Relaxed point defects in HgPb3Ru4O14 (R-3m)

Each is one defect in a periodic cell, named by the atoms that it adds and removes. Nearby atoms may have rearranged, and its site needn't be the most stable one. Unless it was free, the lattice is the bulk crystal's, which may come from another functional.

One O vacancy (Hg4O55Pb12Ru16), relaxed in PBEsol:
87
Lattice="0 -8.4118 -5.8563 -7.2848 4.2059 -5.8563 7.2848 4.2059 -5.8563" pbc="T T T"
Hg 0 0 -17.421
Ru -3.65 -2.108 -14.61
Ru 3.65 -2.108 -14.61
Pb 0 -2.008 -14.64
Pb -1.739 1.004 -14.64
Pb 1.739 1.004 -14.64
Ru 0 4.215 -14.61
O -2.246 -1.297 -13.55
O 2.246 -1.297 -13.55
O 0 2.593 -13.55
O 0 -1.563 -12.111
O -1.354 0.782 -12.111
O 1.354 0.782 -12.111
Hg 0 -4.153 -11.765
Hg -3.597 2.077 -11.765
Hg 3.597 2.077 -11.765
Ru -3.646 -4.217 -11.685
Ru 3.646 -4.217 -11.685
Ru -1.829 -1.056 -11.673
Ru 1.829 -1.056 -11.673
Ru -5.475 -1.049 -11.685
Ru 5.475 -1.049 -11.685
Ru 0 2.112 -11.673
Ru -1.829 5.266 -11.685
Ru 1.829 5.266 -11.685
O -5.116 -2.954 -11.272
O 5.116 -2.954 -11.272
O 0 5.908 -11.272
O -2.317 -2.88 -11.238
O 2.317 -2.88 -11.238
O -3.652 -0.567 -11.238
O 3.652 -0.567 -11.238
O -1.335 3.446 -11.238
O 1.335 3.446 -11.238
O -3.645 -4.657 -9.786
O 3.645 -4.657 -9.786
O 0 -4.209 -9.765
O -5.856 -0.829 -9.786
O -1.443 -0.833 -9.776
O 1.443 -0.833 -9.776
O 5.856 -0.829 -9.786
O 0 1.666 -9.776
O -3.645 2.104 -9.765
O 3.645 2.104 -9.765
O -2.21 5.486 -9.786
O 2.21 5.486 -9.786
Pb -1.826 -3.173 -8.783
Pb 1.826 -3.173 -8.783
Pb -3.661 0.005 -8.783
Ru 0 0 -8.751
Pb 3.661 0.005 -8.783
Pb -1.835 3.168 -8.783
Pb 1.835 3.168 -8.783
O -3.795 -2.191 -7.926
O 3.795 -2.191 -7.926
O 0 4.382 -7.926
O -2.193 -5.482 -7.727
O 2.193 -5.482 -7.727
O 0 -1.647 -7.718
O -5.844 0.841 -7.727
O -1.427 0.824 -7.718
O 1.427 0.824 -7.718
O 5.844 0.841 -7.727
O -3.65 4.64 -7.727
O 3.65 4.64 -7.727
O -1.348 -3.432 -6.252
O 1.348 -3.432 -6.252
O -3.647 0.548 -6.252
O 3.647 0.548 -6.252
O -2.298 2.884 -6.252
O 2.298 2.884 -6.252
O 0 -5.864 -6.233
O -5.079 2.932 -6.233
O 5.079 2.932 -6.233
Ru 0 -2.106 -5.833
Ru -1.824 1.053 -5.833
Ru 1.824 1.053 -5.833
O -1.367 -0.789 -5.384
O 1.367 -0.789 -5.384
O 0 1.578 -5.384
O 0 -2.542 -3.923
O -2.201 1.271 -3.923
O 2.201 1.271 -3.923
Pb -1.807 -1.044 -2.904
Pb 1.807 -1.044 -2.904
Pb 0 2.087 -2.904
O 0 0 -2.094
